Relaxed point defects in Ba2STe (R-3m)

Each is one defect in a periodic cell, named by the atoms that it adds and removes. Nearby atoms may have rearranged, and its site needn't be the most stable one. Unless it was free, the lattice is the bulk crystal's, which may come from another functional.

One S vacancy (Ba24S11Te12, charge +2), loosely relaxed in r2SCAN:
47
Lattice="9.5045 0 0 4.7522 8.2311 0 0 0 23.4629" pbc="T T T"
Ba 9.514 5.491 1.792
Ba 2.552 1.473 1.917
Ba 6.997 1.457 1.902
Ba 4.761 5.338 1.9
Te 9.509 2.698 3.815
Te 7.101 6.88 3.819
Te 11.901 6.871 3.841
Te 4.766 2.752 4.009
Ba 0.002 -0.001 6.069
Ba 7.176 4.142 6.123
Ba 11.85 4.139 6.124
Ba 9.51 8.194 6.125
S 2.373 1.368 7.781
S 7.126 1.374 7.776
S 4.754 5.48 7.776
S 9.505 5.487 7.812
Ba 4.759 2.748 9.612
Ba 9.513 2.736 9.631
Ba 7.125 6.872 9.632
Ba 11.9 6.872 9.63
Te 0.001 0 11.728
Te 4.754 0.001 11.727
Te 2.378 4.115 11.726
Te 7.13 4.115 11.727
Ba 2.361 1.36 13.823
Ba 7.135 1.36 13.822
Ba 4.748 5.495 13.821
Ba 9.502 5.483 13.841
S 4.756 2.744 15.641
S 9.507 2.752 15.675
S 7.135 6.856 15.674
S 11.89 6.862 15.669
Ba 4.753 0.037 17.328
Ba 2.412 4.092 17.327
Ba 7.087 4.088 17.329
Ba 0.004 0.002 17.384
Te 9.499 5.477 19.442
Te 2.364 1.361 19.61
Te 7.166 1.351 19.632
Te 4.754 5.533 19.638
Ba 11.711 6.758 21.536
Ba 9.503 2.894 21.554
Ba 7.273 6.773 21.55
Ba 4.753 2.74 21.659
S 4.751 0 23.459
S 2.383 4.115 23.455
S 7.134 4.109 23.457

One S vacancy (Ba24S11Te12, charge +1, atomic moments summing to 0.2 μB), loosely relaxed in r2SCAN:
47
Lattice="9.5045 0 0 4.7522 8.2311 0 0 0 23.4629" pbc="T T T"
Ba 7.083 1.417 1.832
Ba 4.768 5.43 1.826
Ba 9.519 5.497 1.787
Ba 2.462 1.423 1.851
Te 4.763 2.749 3.936
Te 9.509 2.731 3.871
Te 7.121 6.867 3.873
Te 11.893 6.864 3.881
Ba 0.003 0.001 6.054
Ba 7.157 4.131 6.09
Ba 11.865 4.129 6.087
Ba 9.509 8.21 6.086
S 2.376 1.37 7.805
S 7.131 1.373 7.802
S 4.755 5.485 7.801
S 9.508 5.488 7.821
Ba 4.76 2.748 9.604
Ba 9.512 2.741 9.617
Ba 7.13 6.868 9.617
Ba 11.895 6.868 9.617
Te 0.002 0 11.727
Te 4.754 0 11.727
Te 2.378 4.115 11.727
Te 7.13 4.116 11.727
Ba 2.366 1.363 13.835
Ba 7.132 1.363 13.835
Ba 4.749 5.49 13.835
Ba 9.501 5.483 13.847
S 4.754 2.743 15.631
S 7.131 6.858 15.649
S 11.886 6.86 15.646
S 9.507 2.745 15.65
Ba 0.002 -0.001 17.398
Ba 4.753 0.02 17.366
Ba 2.398 4.101 17.364
Ba 7.106 4.1 17.362
Te 9.501 5.479 19.515
Te 2.372 1.368 19.569
Te 7.14 1.365 19.579
Te 4.755 5.499 19.581
Ba 9.497 2.799 21.627
Ba 7.183 6.814 21.62
Ba 11.802 6.807 21.602
Ba 4.745 2.734 21.666
S 4.756 0 23.458
S 2.381 4.115 23.458
S 7.133 4.115 23.458

One Te vacancy (Ba24S12Te11, charge +2), relaxed in r2SCAN:
47
Lattice="9.5045 0 0 4.7522 8.2311 0 0 0 23.4629" pbc="T T T"
S 2.376 4.111 0
S 7.128 4.112 0
S 4.752 8.229 -0.001
S 9.504 8.228 -0.001
Ba 2.368 1.364 1.747
Ba 7.135 1.365 1.748
Ba 4.752 5.494 1.748
Ba 9.505 5.487 1.759
Te 4.749 2.74 3.882
Te 9.504 2.741 3.923
Te 7.127 6.858 3.924
Te 11.883 6.859 3.922
Ba 4.737 0.019 5.94
Ba 2.391 4.085 5.939
Ba 7.085 4.084 5.939
Ba 14.248 8.221 5.997
S 9.5 5.478 7.807
S 2.346 1.349 7.898
S 7.174 1.347 7.913
S 4.755 5.537 7.917
Ba 11.767 6.79 9.45
Ba 9.505 2.848 9.462
Ba 7.227 6.798 9.46
Ba 4.756 2.742 9.579
Te 2.378 4.113 11.73
Te 7.129 4.111 11.731
Te 9.505 8.228 11.731
Ba 9.503 5.481 13.881
Ba 2.491 1.434 14.009
Ba 7.033 1.424 14
Ba 4.755 5.375 13.998
S 9.504 2.687 15.544
S 7.087 6.879 15.549
S 11.915 6.871 15.561
S 4.759 2.744 15.653
Ba 0.009 0.004 17.463
Ba 7.172 4.141 17.521
Ba 11.866 4.141 17.521
Ba 9.518 8.206 17.521
Te 2.373 1.367 19.541
Te 7.131 1.37 19.537
Te 4.753 5.487 19.536
Te 9.506 5.486 19.578
Ba 4.751 2.74 21.702
Ba 9.503 2.734 21.714
Ba 7.121 6.859 21.715
Ba 11.888 6.86 21.715

One Te vacancy (Ba24S12Te11, charge +1, atomic moments summing to 0.2 μB), relaxed in r2SCAN:
47
Lattice="9.5045 0 0 4.7522 8.2311 0 0 0 23.4629" pbc="T T T"
S 2.376 4.112 0
S 7.128 4.112 0
S 4.752 8.228 -0.001
S 9.505 8.228 -0.001
Ba 2.374 1.368 1.765
Ba 7.133 1.368 1.766
Ba 4.753 5.489 1.766
Ba 9.506 5.486 1.769
Te 4.75 2.74 3.909
Te 9.504 2.743 3.923
Te 7.129 6.854 3.919
Te 11.878 6.854 3.919
Ba 2.374 4.097 6.006
Ba 7.108 4.097 6.002
Ba 9.493 8.228 6.006
Ba 14.248 8.219 6.015
S 2.355 1.356 7.854
S 7.151 1.358 7.864
S 4.754 5.509 7.869
S 9.503 5.483 7.894
Ba 11.852 6.837 9.549
Ba 4.748 2.737 9.588
Ba 9.498 2.747 9.573
Ba 7.136 6.842 9.567
Te 2.376 4.113 11.731
Te 7.129 4.113 11.731
Te 9.505 8.228 11.73
Ba 2.406 1.387 13.911
Ba 7.122 1.382 13.893
Ba 4.76 5.476 13.888
Ba 9.51 5.488 13.873
S 4.755 2.741 15.567
S 9.504 2.715 15.592
S 7.107 6.867 15.595
S 11.904 6.868 15.606
Ba 0.011 0.005 17.445
Ba 7.149 4.128 17.458
Ba 11.884 4.128 17.455
Ba 9.516 8.227 17.453
Te 2.38 1.371 19.542
Te 7.128 1.371 19.538
Te 4.754 5.484 19.54
Te 9.507 5.486 19.552
Ba 4.751 2.739 21.692
Ba 9.503 2.736 21.695
Ba 7.124 6.857 21.696
Ba 11.883 6.857 21.697

One Ba vacancy (Ba23S12Te12, charge -2), relaxed in r2SCAN:
47
Lattice="9.5045 0 0 4.7522 8.2311 0 0 0 23.4629" pbc="T T T"
Ba 9.514 5.5 1.836
Ba 2.352 1.364 1.855
Ba 7.18 1.365 1.866
Ba 4.762 5.549 1.868
Te 4.75 2.746 3.868
Te 9.502 2.754 3.884
Te 7.134 6.855 3.881
Te 11.868 6.856 3.875
Ba 4.746 0.024 6.038
Ba 2.391 4.108 6.037
Ba 7.105 4.105 6.035
S 9.504 5.491 7.805
S 2.522 1.459 7.938
S 6.983 1.459 7.938
S 4.751 5.329 7.94
Ba 9.5 2.67 9.426
Ba 7.061 6.897 9.431
Ba 11.932 6.892 9.442
Ba 4.749 2.747 9.648
Te 9.505 0.004 11.723
Te 7.184 4.149 11.768
Te 11.824 4.151 11.769
Te 9.504 8.173 11.771
Ba 2.363 1.365 13.811
Ba 7.12 1.366 13.805
Ba 4.744 5.481 13.802
Ba 9.495 5.483 13.861
S 4.753 2.746 15.642
S 9.505 2.733 15.669
S 7.117 6.869 15.669
S 11.894 6.869 15.669
Ba 0.003 0.004 17.41
Ba 4.755 0.009 17.409
Ba 2.384 4.116 17.409
Ba 7.126 4.117 17.41
Te 2.371 1.37 19.533
Te 7.131 1.369 19.532
Te 4.751 5.492 19.532
Te 9.504 5.488 19.531
Ba 4.752 2.746 21.714
Ba 9.502 2.75 21.716
Ba 7.13 6.857 21.717
Ba 11.876 6.859 21.716
S 4.742 0.017 23.387
S 9.501 0 23.407
S 2.387 4.103 23.388
S 7.107 4.101 23.386

One Ba vacancy (Ba23S12Te12, charge -1, atomic moments summing to 0.6 μB), relaxed in r2SCAN:
47
Lattice="9.5045 0 0 4.7522 8.2311 0 0 0 23.4629" pbc="T T T"
Ba 9.47 5.471 1.674
Ba 2.375 1.383 1.798
Ba 7.152 1.388 1.804
Ba 4.769 5.501 1.796
Te 4.761 2.75 3.873
Te 9.534 2.803 3.861
Te 11.814 6.823 3.923
Te 7.178 6.87 3.875
Ba 4.724 0.073 6.144
Ba 2.417 4.055 6.139
Ba 7.101 4.097 6.105
S 9.505 5.49 7.8
S 6.981 1.461 7.93
S 4.754 5.318 7.925
S 2.519 1.456 7.969
Ba 9.495 2.675 9.483
Ba 7.064 6.886 9.486
Ba 11.932 6.889 9.491
Ba 4.757 2.749 9.698
Te 9.502 0.002 11.735
Te 7.181 4.149 11.78
Te 11.826 4.152 11.77
Te 9.506 8.17 11.771
Ba 2.366 1.367 13.818
Ba 7.115 1.368 13.815
Ba 4.741 5.477 13.813
Ba 9.498 5.484 13.869
S 4.752 2.747 15.647
S 9.507 2.732 15.669
S 7.116 6.874 15.67
S 11.897 6.873 15.672
Ba 4.753 0.005 17.384
Ba 9.506 0.004 17.387
Ba 2.378 4.119 17.384
Ba 7.128 4.119 17.384
Te 2.374 1.372 19.53
Te 7.13 1.374 19.53
Te 4.754 5.49 19.53
Te 9.503 5.488 19.536
Ba 4.744 2.74 21.655
Ba 9.505 2.733 21.659
Ba 7.119 6.87 21.659
Ba 11.884 6.865 21.658
S 4.76 0.018 23.412
S 2.391 4.122 23.411
S 7.105 4.107 23.405
S 14.249 8.228 23.441

One interstitial Te atom (Ba24S12Te13, charge -2), relaxed in r2SCAN:
49
Lattice="9.5045 0 0 4.7522 8.2311 0 0 0 23.4629" pbc="T T T"
S 2.378 4.073 0.146
S 4.69 0.046 0.163
S 6.902 4.011 0.242
S 14.124 8.19 0.286
Ba 9.445 5.473 1.695
Ba 7.022 1.34 1.907
Ba 2.35 1.375 1.863
Ba 4.658 5.445 1.912
Te 9.486 2.776 3.948
Te 7.137 6.849 3.948
Te 4.727 2.743 4.029
Te 11.817 6.837 3.977
Ba 0.011 0.012 6.044
Ba 4.772 0.011 6.076
Ba 2.388 4.135 6.073
Ba 7.152 4.136 6.074
S 2.449 1.413 7.74
S 7.18 1.392 7.775
S 4.795 5.523 7.775
S 9.571 5.524 7.754
Ba 9.66 2.806 9.519
Ba 7.269 6.948 9.518
Ba 4.883 2.818 9.6
Ba 11.971 6.905 9.606
Te 0.159 0.072 11.485
Te 7.389 4.246 11.521
Te 4.849 0.068 11.643
Te 2.492 4.142 11.648
Ba 7.333 1.6 13.687
Ba 5.08 5.498 13.687
Ba 2.429 1.377 13.781
Ba 9.842 5.67 14.011
S 12.479 7.166 14.759
S 4.893 2.777 15.419
S 9.642 2.626 15.632
S 7.11 7.001 15.637
Te 10.59 6.088 17.276
Ba 13.942 8.036 17.305
Ba 4.411 0.505 17.542
Ba 2.685 3.544 17.487
Ba 7.597 4.358 17.581
Te 7.054 1.445 19.608
Te 4.781 5.368 19.598
Te 2.058 1.228 19.857
Te 9.274 5.414 20.437
Ba 11.87 6.835 21.679
Ba 4.636 2.669 21.765
Ba 9.292 2.608 21.961
Ba 6.847 6.793 21.956

One interstitial Ba atom (Ba25S12Te12, charge +1, atomic moments summing to 0.3 μB), relaxed in r2SCAN:
49
Lattice="9.5045 0 0 4.7522 8.2311 0 0 0 23.4629" pbc="T T T"
S 0.022 0.011 0.074
S 4.773 0.002 0.072
S 2.392 4.137 0.076
S 7.143 4.128 0.057
Ba 2.398 1.388 1.889
Ba 7.149 1.422 1.894
Ba 4.805 5.482 1.896
Ba 9.491 5.481 1.898
Te 11.884 6.861 3.938
Te 4.757 2.745 3.965
Te 9.516 2.745 3.965
Te 7.137 6.869 3.966
Ba 2.376 4.113 6.073
Ba 7.131 4.114 6.075
Ba 4.753 8.229 6.069
Ba 9.505 8.229 6.072
S 2.375 1.368 7.827
S 7.13 1.374 7.811
S 4.758 5.485 7.81
S 9.5 5.483 7.812
Ba 4.762 2.75 9.547
Ba 11.88 6.858 9.527
Ba 9.493 2.746 9.553
Ba 7.124 6.847 9.555
Te 7.117 4.099 11.701
Te 11.876 4.135 11.651
Te 9.522 8.215 11.652
Te 14.222 8.21 11.664
Ba 2.36 1.357 13.604
Ba 9.488 5.477 13.734
Ba 7.105 1.339 13.766
Ba 4.724 5.476 13.76
S 4.704 2.716 15.535
S 9.518 2.716 15.522
S 7.109 6.881 15.514
S 11.831 6.801 15.595
Ba 4.476 0.131 17.21
Ba 2.345 3.815 17.211
Ba 0.261 0.165 17.257
Ba 7.09 4.086 17.26
Ba 11.87 6.855 18.554
Te 9.303 5.383 19.546
Te 2.393 1.387 19.607
Te 7.174 1.573 19.641
Te 4.948 5.425 19.62
Ba 4.757 2.743 21.794
Ba 9.547 2.756 21.807
Ba 7.158 6.885 21.811
Ba 11.917 6.881 22.059

S in place of one Ba atom (Ba23S13Te12, charge -2), relaxed in r2SCAN:
48
Lattice="9.5045 0 0 4.7522 8.2311 0 0 0 23.4629" pbc="T T T"
Ba 9.416 5.374 1.591
Ba 4.742 5.431 1.803
Ba 2.343 1.332 1.903
Ba 7.373 1.227 2.069
Te 4.795 2.746 3.898
Te 9.601 2.922 3.93
Te 11.354 6.807 3.917
Te 7.401 6.885 3.894
S 4.386 7.292 4.022
Ba 2.47 4.185 6.093
Ba 7.13 4.166 6.067
Ba 4.674 0.183 6.233
S 9.51 5.55 7.885
S 6.987 1.521 8.001
S 2.496 1.551 8.039
S 4.78 5.379 8.016
Ba 9.492 2.739 9.496
Ba 7.065 6.939 9.514
Ba 11.94 6.937 9.506
Ba 4.76 2.808 9.734
Te 9.503 0.04 11.781
Te 7.182 4.188 11.833
Te 11.822 4.187 11.823
Te 9.51 8.203 11.821
Ba 2.361 1.389 13.854
Ba 7.117 1.391 13.853
Ba 4.737 5.504 13.851
Ba 9.497 5.505 13.912
S 9.498 2.736 15.696
S 4.747 2.754 15.664
S 7.108 6.88 15.694
S 11.891 6.881 15.697
Ba 4.746 0.007 17.419
Ba 2.378 4.115 17.423
Ba 7.113 4.119 17.427
Ba 4.75 8.229 17.434
Te 2.373 1.367 19.529
Te 7.114 1.363 19.529
Te 4.736 5.468 19.546
Te 9.497 5.474 19.529
Ba 4.747 2.694 21.74
Ba 9.492 2.695 21.686
Ba 7.118 6.851 21.696
Ba 11.866 6.859 21.711
S 2.366 4.073 23.382
S 7.104 4.051 23.364
S 4.747 8.204 23.364
S 9.478 8.209 23.373

S in place of one Ba atom (Ba23S13Te12, charge -4), loosely relaxed in r2SCAN:
48
Lattice="9.5045 0 0 4.7522 8.2311 0 0 0 23.4629" pbc="T T T"
Ba 2.375 1.383 1.786
Ba 7.194 1.379 1.804
Ba 9.526 5.511 1.759
Ba 4.78 5.563 1.812
Te 4.758 2.753 3.701
Te 9.523 2.762 3.72
Te 7.152 6.872 3.726
Te 11.866 6.861 3.731
Ba 4.76 0.078 6.016
Ba 2.441 4.092 6.016
Ba 7.107 4.103 6.013
S 9.513 5.492 7.642
S 2.768 1.605 7.796
S 6.73 1.624 7.762
S 4.772 5.006 7.754
S 14.219 8.191 8.273
Ba 9.512 2.599 9.334
Ba 7.018 6.927 9.343
Ba 11.967 6.909 9.363
Ba 4.767 2.752 9.662
Te 7.169 4.134 11.828
Te 11.828 4.14 11.818
Te 9.503 8.169 11.818
Te 9.504 0.002 11.991
Ba 2.374 1.361 13.792
Ba 7.085 1.355 13.795
Ba 4.725 5.448 13.795
Ba 9.483 5.465 13.822
S 4.756 2.748 15.732
S 9.509 2.76 15.727
S 7.147 6.857 15.727
S 11.859 6.851 15.72
Ba 14.253 8.228 17.332
Ba 7.127 4.115 17.37
Ba 11.877 4.114 17.376
Ba 9.501 8.23 17.38
Te 2.36 1.365 19.501
Te 7.14 1.363 19.5
Te 4.748 5.503 19.501
Te 9.503 5.487 19.512
Ba 4.753 2.746 21.657
Ba 9.499 2.753 21.673
Ba 7.13 6.857 21.67
Ba 11.877 6.862 21.67
S 4.743 0.016 23.269
S 9.501 -0.001 23.296
S 2.386 4.102 23.269
S 7.102 4.104 23.277

S in place of one Ba atom (Ba23S13Te12, charge -1, atomic moments summing to 0.6 μB), relaxed in r2SCAN:
48
Lattice="9.5045 0 0 4.7522 8.2311 0 0 0 23.4629" pbc="T T T"
Ba 9.488 5.356 1.608
Ba 2.369 1.31 1.827
Ba 7.182 1.305 1.839
Ba 4.757 5.501 1.798
Te 4.744 2.78 3.894
Te 7.424 6.865 3.907
Te 11.53 6.882 3.945
Te 9.517 2.688 3.964
S 4.555 7.573 4.015
Ba 2.406 4.124 6.166
Ba 7.074 4.124 6.156
Ba 4.699 0.174 6.265
S 9.485 5.532 7.858
S 2.493 1.537 8.029
S 6.971 1.52 8.004
S 4.74 5.342 7.973
Ba 9.483 2.729 9.547
Ba 7.043 6.927 9.539
Ba 11.923 6.928 9.543
Ba 4.744 2.799 9.777
Te 9.493 0.03 11.78
Te 7.172 4.19 11.829
Te 11.814 4.187 11.826
Te 9.497 8.192 11.812
Ba 2.356 1.386 13.855
Ba 7.111 1.392 13.854
Ba 4.735 5.504 13.858
Ba 9.488 5.503 13.913
S 9.503 2.736 15.698
S 4.745 2.754 15.667
S 7.111 6.885 15.701
S 11.89 6.882 15.7
Ba 4.753 0.007 17.407
Ba 9.501 0 17.416
Ba 2.378 4.116 17.406
Ba 7.122 4.113 17.404
Te 2.38 1.365 19.541
Te 7.122 1.365 19.541
Te 4.752 5.463 19.545
Te 9.502 5.478 19.538
Ba 9.501 2.701 21.647
Ba 4.75 2.702 21.69
Ba 7.117 6.842 21.658
Ba 11.883 6.839 21.663
S 2.395 4.073 23.427
S 7.107 4.072 23.424
S 4.751 8.215 23.372
S 9.509 8.185 23.416

S in place of one Ba atom (Ba23S13Te12, charge -3, atomic moments summing to 0.6 μB), loosely relaxed in r2SCAN:
48
Lattice="9.5045 0 0 4.7522 8.2311 0 0 0 23.4629" pbc="T T T"
Ba 2.344 1.365 1.812
Ba 7.164 1.363 1.832
Ba 4.75 5.541 1.834
Ba 9.514 5.502 1.783
Te 4.731 2.736 3.782
Te 9.484 2.757 3.777
Te 7.125 6.842 3.773
Te 11.852 6.851 3.809
Ba 4.704 0.019 6.019
Ba 2.368 4.081 6.014
Ba 7.063 4.09 6.028
S 0.382 0.176 7.677
S 9.496 5.483 7.714
S 6.738 1.529 7.862
S 2.681 1.563 7.915
S 4.689 5.063 7.865
Ba 12.178 7.026 9.223
Ba 9.488 2.627 9.359
Ba 7.045 6.89 9.383
Ba 4.751 2.741 9.757
Te 0.009 0.005 11.826
Te 7.176 4.138 11.802
Te 11.809 4.183 11.762
Te 9.534 8.137 11.768
Ba 7.098 1.346 13.789
Ba 2.38 1.37 13.769
Ba 4.719 5.462 13.784
Ba 9.488 5.472 13.831
S 4.749 2.744 15.67
S 9.508 2.736 15.681
S 7.122 6.868 15.68
S 11.879 6.858 15.686
Ba 4.745 0.003 17.379
Ba 9.503 0 17.366
Ba 2.373 4.109 17.38
Ba 7.122 4.114 17.371
Te 2.36 1.364 19.508
Te 7.128 1.367 19.504
Te 4.746 5.491 19.504
Te 9.496 5.484 19.506
Ba 4.745 2.743 21.681
Ba 9.494 2.747 21.689
Ba 7.122 6.853 21.689
Ba 11.871 6.857 21.678
S 4.738 0.011 23.318
S 2.376 4.1 23.318
S 7.095 4.098 23.322
S 14.237 8.223 23.348

S in place of one Ba atom (Ba23S13Te12, charge +1, atomic moments summing to 0.6 μB), relaxed in r2SCAN:
48
Lattice="9.5045 0 0 4.7522 8.2311 0 0 0 23.4629" pbc="T T T"
S 7.063 4.094 0.011
Ba 9.486 5.418 1.481
Ba 2.422 1.338 1.729
Ba 7.064 1.312 1.773
Ba 4.709 5.559 1.796
Te 4.754 2.846 3.898
Te 11.435 6.813 3.902
Te 7.496 6.918 3.959
S 4.932 7.776 4.118
Te 9.561 2.02 4.222
Ba 2.442 4.144 6.182
Ba 7.055 4.123 6.214
Ba 4.814 0.205 6.277
S 9.496 5.525 7.835
S 2.559 1.553 8.025
S 6.999 1.552 8.049
S 4.753 5.332 7.968
Ba 9.52 2.719 9.511
Ba 11.926 6.928 9.526
Ba 7.053 6.956 9.484
Ba 4.753 2.803 9.793
Te 9.501 0.03 11.774
Te 7.227 4.226 11.808
Te 11.804 4.206 11.832
Te 9.495 8.181 11.811
Ba 2.367 1.403 13.926
Ba 7.139 1.407 13.925
Ba 4.759 5.541 13.94
Ba 9.522 5.544 14.029
S 4.749 2.771 15.658
S 9.497 2.754 15.689
S 7.11 6.898 15.699
S 11.895 6.903 15.702
Ba 4.746 0.032 17.449
Ba 9.505 0.028 17.446
Ba 7.124 4.134 17.438
Ba 11.878 4.131 17.442
Te 7.118 1.386 19.546
Te 4.746 5.484 19.535
Te 2.368 1.386 19.56
Te 9.496 5.494 19.566
Ba 9.479 2.715 21.638
Ba 7.077 6.858 21.627
Ba 11.899 6.866 21.622
Ba 4.741 2.737 21.65
S 9.494 0.026 23.439
S 9.502 8.181 23.408
S 2.4 4.105 23.453

Te in place of one Ba atom (Ba23S12Te13, charge +2), relaxed in r2SCAN:
48
Lattice="9.5045 0 0 4.7522 8.2311 0 0 0 23.4629" pbc="T T T"
S 9.508 0.031 0.051
S 7.202 4.172 0.14
S 11.815 4.178 0.128
S 9.511 8.2 0.083
Ba 2.402 1.384 1.708
Ba 7.101 1.377 1.721
Ba 4.75 5.509 1.753
Ba 9.502 5.586 1.775
Te 4.754 2.757 3.917
Te 9.521 2.484 4.128
Te 6.96 7.026 4.071
Te 12.06 7.004 4.094
Te 9.504 0.264 5.867
Ba 4.752 0.001 6.029
Ba 2.422 4.175 6.09
Ba 7.055 4.186 6.089
S 1.938 1.186 7.435
S 7.557 1.191 7.448
S 9.492 5.501 7.746
S 4.743 5.316 7.87
Ba 11.944 6.849 9.548
Ba 9.516 2.766 9.597
Ba 7.08 6.858 9.558
Ba 4.785 2.841 9.784
Te 9.505 8.22 11.607
Te 9.5 0.013 11.683
Te 7.157 4.137 11.691
Te 11.868 4.12 11.683
Ba 2.375 1.372 13.858
Ba 7.13 1.376 13.863
Ba 4.753 5.518 13.888
Ba 9.514 5.522 13.888
S 4.748 2.753 15.613
S 9.503 2.754 15.613
S 7.127 6.878 15.622
S 11.883 6.88 15.625
Ba 4.753 0.021 17.423
Ba 9.506 0.028 17.425
Ba 7.133 4.127 17.404
Ba 11.877 4.126 17.407
Te 2.38 1.392 19.588
Te 7.121 1.396 19.581
Te 4.753 5.492 19.562
Te 9.503 5.5 19.56
Ba 4.74 2.765 21.649
Ba 7.105 6.857 21.637
Ba 11.879 6.86 21.638
Ba 9.49 2.76 21.656

Te in place of one Ba atom (Ba23S12Te13, charge -2), loosely relaxed in r2SCAN:
48
Lattice="9.5045 0 0 4.7522 8.2311 0 0 0 23.4629" pbc="T T T"
Ba 9.526 5.486 1.74
Ba 2.372 1.31 1.795
Ba 7.168 1.297 1.805
Ba 4.786 5.466 1.805
Te 9.498 2.749 3.676
Te 4.755 2.686 3.827
Te 7.129 6.774 3.811
Te 11.908 6.758 3.807
Ba 9.524 8.097 5.871
Ba 2.317 3.979 5.999
Ba 7.187 3.989 5.994
Te 9.563 0.953 7.292
S 6.844 1.342 7.795
S 2.711 1.355 7.78
S 9.504 5.522 7.831
S 4.733 5.139 7.895
Ba 6.931 6.927 9.344
Ba 12.06 6.909 9.372
Ba 4.771 2.706 9.691
Ba 9.497 2.996 9.793
Te 9.502 8.12 11.726
Te 9.493 0.062 11.799
Te 2.434 4.19 11.821
Te 7.063 4.222 11.825
Ba 2.398 1.356 13.82
Ba 7.063 1.37 13.814
Ba 9.496 5.486 13.872
Ba 4.731 5.559 13.903
S 9.496 2.729 15.64
S 4.742 2.759 15.658
S 7.14 6.872 15.668
S 11.851 6.882 15.67
Ba 4.744 0.014 17.422
Ba 9.503 0.01 17.398
Ba 7.131 4.108 17.4
Ba 11.869 4.106 17.4
Te 2.359 1.359 19.505
Te 7.135 1.357 19.507
Te 4.745 5.478 19.488
Te 9.498 5.473 19.509
Ba 4.75 2.722 21.673
Ba 9.507 2.723 21.703
Ba 7.122 6.83 21.681
Ba 11.884 6.829 21.677
S 2.396 4.07 23.329
S 7.101 4.067 23.319
S 9.496 8.217 23.319
S 4.747 8.183 23.357

Te in place of one Ba atom (Ba23S12Te13, charge +1, atomic moments summing to 0.6 μB), relaxed in r2SCAN:
48
Lattice="9.5045 0 0 4.7522 8.2311 0 0 0 23.4629" pbc="T T T"
S 9.506 0.043 0.024
S 4.753 0.065 0.043
S 7.174 4.232 0.079
S 11.842 4.243 0.072
Ba 2.358 1.469 1.753
Ba 7.147 1.452 1.765
Ba 4.755 5.544 1.786
Ba 9.494 5.635 1.772
Te 4.757 2.752 3.902
Te 9.507 2.909 3.865
Te 6.893 7.105 4.127
Te 12.125 7.075 4.156
Te 9.492 0.209 5.965
Ba 2.393 4.125 6.049
Ba 7.091 4.136 6.047
Ba 4.746 0.008 6.051
S 2.024 1.213 7.532
S 7.47 1.199 7.547
S 9.492 5.492 7.774
S 4.744 5.114 7.936
Ba 7.037 6.792 9.506
Ba 11.974 6.769 9.509
Ba 9.51 2.736 9.579
Ba 4.78 2.676 9.748
Te 9.507 8.097 11.642
Te 2.382 4.056 11.701
Te 7.131 4.085 11.701
Te 4.746 8.214 11.688
Ba 2.383 1.318 13.846
Ba 7.119 1.33 13.846
Ba 4.751 5.481 13.869
Ba 9.513 5.451 13.873
S 4.751 2.732 15.616
S 9.506 2.714 15.621
S 7.133 6.847 15.631
S 11.882 6.853 15.631
Ba 4.759 0.019 17.417
Ba 9.511 0.019 17.421
Ba 2.382 4.122 17.404
Ba 7.132 4.122 17.403
Te 9.507 5.513 19.55
Te 2.386 1.417 19.572
Te 7.124 1.417 19.569
Te 4.754 5.509 19.551
Ba 4.747 2.801 21.677
Ba 9.499 2.788 21.668
Ba 7.114 6.905 21.653
Ba 11.883 6.906 21.653

Te in place of one Ba atom (Ba23S12Te13, charge -1, atomic moments summing to 0.5 μB), loosely relaxed in r2SCAN:
48
Lattice="9.5045 0 0 4.7522 8.2311 0 0 0 23.4629" pbc="T T T"
Ba 2.394 1.273 1.794
Ba 7.141 1.285 1.794
Ba 9.515 5.416 1.781
Ba 4.764 5.463 1.79
Te 4.752 2.715 3.843
Te 7.128 6.753 3.815
Te 11.886 6.772 3.803
Te 9.516 2.598 3.927
Ba 9.502 8.13 5.852
Ba 2.398 4.125 6.024
Ba 7.112 4.099 6.027
Te 9.526 1.094 7.004
S 2.625 1.397 7.735
S 6.886 1.363 7.74
S 9.501 5.545 7.822
S 4.744 5.227 7.939
Ba 7.011 6.919 9.401
Ba 11.986 6.897 9.428
Ba 4.764 2.73 9.688
Ba 9.508 2.966 9.723
Te 9.499 0.069 11.704
Te 9.5 8.14 11.708
Te 7.094 4.201 11.774
Te 11.915 4.178 11.778
Ba 2.389 1.359 13.822
Ba 7.091 1.372 13.812
Ba 4.744 5.548 13.87
Ba 9.501 5.487 13.874
S 9.502 2.721 15.63
S 4.747 2.754 15.625
S 7.132 6.865 15.644
S 11.872 6.875 15.642
Ba 4.753 0.003 17.412
Ba 2.377 4.103 17.401
Ba 7.13 4.099 17.405
Ba 4.754 8.228 17.409
Te 2.372 1.346 19.518
Te 7.129 1.339 19.521
Te 4.751 5.461 19.52
Te 9.503 5.467 19.517
Ba 4.75 2.698 21.685
Ba 9.504 2.702 21.676
Ba 7.127 6.811 21.681
Ba 11.882 6.806 21.684
S 2.372 4.029 23.394
S 7.124 4.037 23.388
S 4.75 8.191 23.401
S 9.506 8.169 23.402

Ba in place of one S atom (Ba25S11Te12, charge +2, atomic moments summing to 0.6 μB), relaxed in r2SCAN:
48
Lattice="9.5045 0 0 4.7522 8.2311 0 0 0 23.4629" pbc="T T T"
S 4.738 0.038 0.104
S 2.404 4.086 0.099
S 7.09 4.094 0.087
Ba 9.504 5.489 1.947
Ba 2.473 1.435 1.988
Ba 7.077 1.438 1.962
Ba 4.778 5.419 1.958
Te 11.896 6.867 3.938
Te 4.76 2.749 4.006
Te 9.505 2.726 3.956
Te 7.114 6.866 3.954
Ba 7.142 4.123 6.15
Ba 11.874 4.125 6.139
Ba 4.751 8.228 6.127
Ba 9.51 8.219 6.137
S 2.38 1.372 7.84
S 7.127 1.372 7.842
S 4.753 5.483 7.842
S 9.509 5.489 7.837
Ba 4.757 2.746 9.613
Ba 9.511 2.747 9.614
Ba 7.135 6.864 9.614
Ba 11.887 6.863 9.617
Te 0.002 0 11.727
Te 7.134 4.118 11.735
Te 11.876 4.119 11.735
Te 9.505 8.225 11.734
Ba 2.366 1.362 13.777
Ba 7.121 1.362 13.776
Ba 4.744 5.48 13.776
Ba 9.495 5.477 13.814
S 4.76 2.746 15.621
S 9.509 2.733 15.66
S 7.121 6.869 15.659
S 11.9 6.87 15.652
Ba 4.75 8.228 17.239
Ba 4.758 0.046 17.274
Ba 2.421 4.093 17.273
Ba 7.093 4.092 17.29
Te 9.531 5.501 19.222
Te 2.394 1.38 19.67
Te 7.114 1.375 19.66
Te 4.751 5.464 19.655
Ba 4.741 8.209 21.319
Ba 9.519 3.306 21.686
Ba 7.635 6.592 21.688
Ba 4.756 2.745 21.83
Ba 11.368 6.573 21.766
